Relaxed structures: P4bm Ba2TiSi2O8(100) on P63/mmc WSe2(0001)

2 cells of Ba2TiSi2O8(100) on 9 of WSe2(0001), with [011] along [11-20]; the film is strained by +0.4% and −4.0% in the plane and +1.2% along its normal. The learned potential PET-MAD placed the film on the substrate, for up to three pairs of terminations. DFT then relaxed up to 6 Å on each side of the interface, with the rest of the substrate held and the rest of the film rigid, and the same atoms of each slab alone.

The strained slab of P4bm Ba2TiSi2O8(100) alone (20 Ba, 80 O, 20 Si and 10 Ti atoms), relaxed in r2SCAN+rVV10:
130
Lattice="9.8979 0 0 -4.949 8.5719 0 0 0 35.84" pbc="T T F"
O 4.728 1.475 6.913
O -2.7 5.758 6.911
Ba 7.303 3.37 7.628
Ba -0.116 7.657 7.63
Si 4.2 2.349 8.136
Si -3.223 6.634 8.135
O 4.983 3.727 8.326
O -2.438 8.011 8.323
O 2.582 2.6 8.418
O 5.058 6.888 8.418
O 4.689 1.354 9.483
Ti 1.501 3.693 9.483
O -0.413 4.196 9.495
O -2.733 5.64 9.482
Ti 3.976 7.979 9.483
O 2.062 8.483 9.495
O -0.173 0.859 9.742
O 2.3 5.144 9.741
Si 6.15 1.13 10.248
O 6.975 2.495 10.213
Si -1.273 5.415 10.247
O -0.448 6.781 10.213
Ba 2.662 0.185 10.76
Ba 5.138 4.472 10.761
O 1.737 2.823 11.129
O 4.211 7.109 11.129
O 5.752 0.688 11.773
O -1.672 4.974 11.772
Ba -1.03 2.335 12.079
Ba 1.445 6.621 12.079
Si 2.505 3.13 12.544
Si 4.98 7.416 12.544
O 0.779 0.232 12.583
O 3.253 4.518 12.583
O 3.405 1.84 12.933
O 5.88 6.126 12.933
Ti 5.214 1.414 13.598
O 5.971 2.914 13.599
O 1.254 3.134 13.599
Ti -2.209 5.7 13.598
O -1.452 7.2 13.599
O 3.728 7.42 13.599
O 6.471 0.054 14.255
O -0.952 4.34 14.255
O 8.803 1.29 14.658
Si 0.603 4.199 14.695
O 1.38 5.576 14.658
Si 3.078 8.485 14.695
Ba 1.629 0.8 15.071
Ba 4.104 5.086 15.071
O 4.382 1.286 15.389
O -3.042 5.572 15.389
O 0.668 3.43 16.121
O 3.142 7.715 16.121
Ba 7.813 2.946 16.436
Ba 0.389 7.232 16.436
Si 4.313 2.054 16.816
Si -3.11 6.34 16.816
O 5.09 3.432 16.852
O -2.334 7.718 16.852
O 2.758 2.194 17.253
O 5.232 6.48 17.253
O -0.213 0.77 17.907
O 4.965 0.991 17.912
Ti 1.504 3.557 17.911
O 2.262 5.056 17.907
O -2.459 5.277 17.912
Ti 3.978 7.843 17.911
O -0.305 3.983 18.578
O 2.169 8.269 18.578
Si 6.209 0.967 19.013
O 6.943 2.369 18.986
Si -1.214 5.253 19.013
O -0.48 6.654 18.986
Ba 2.74 0.171 19.409
Ba 5.215 4.457 19.409
O 1.816 2.773 19.699
O 4.29 7.059 19.699
O 5.526 0.631 20.445
O -1.897 4.917 20.445
Ba -0.969 2.316 20.736
Ba 1.506 6.602 20.736
Si 2.497 3.111 21.131
Si 4.971 7.396 21.131
O 0.756 0.226 21.158
O 3.23 4.512 21.158
O 3.405 1.84 21.568
O 5.88 6.126 21.568
Ti 5.214 1.414 22.233
O 5.971 2.914 22.234
O 1.254 3.134 22.233
Ti -2.209 5.7 22.233
O -1.452 7.2 22.234
O 3.728 7.42 22.233
O 6.471 0.054 22.89
O -0.952 4.34 22.89
O 8.839 1.287 23.231
O 1.416 5.573 23.231
Si 0.617 4.217 23.282
Si 3.091 8.503 23.282
Ba 1.708 0.738 23.747
Ba 4.183 5.024 23.747
O 4.307 1.482 24.06
O -3.116 5.768 24.06
O 0.734 3.405 24.698
O 3.209 7.691 24.698
Ba 7.895 2.872 25.09
Ba 0.471 7.158 25.09
Si 4.481 2.069 25.583
O 5.248 3.465 25.605
Si -2.943 6.355 25.583
O -2.175 7.751 25.605
O -0.001 0.762 26.099
O 2.473 5.048 26.099
O 2.988 2.214 26.326
Ti 1.611 3.632 26.343
O 5.463 6.5 26.326
Ti 4.086 7.918 26.343
O 5.399 0.923 26.366
O -2.024 5.209 26.366
O 0.113 4.003 27.405
O 2.587 8.289 27.405
O 7.316 2.354 27.514
O -0.107 6.64 27.514
Si 6.516 0.988 27.708
Si -0.908 5.273 27.708
Ba 5.862 4.17 28.23
Ba -1.562 8.456 28.23
O 5.503 1.016 28.938
O -1.92 5.302 28.938
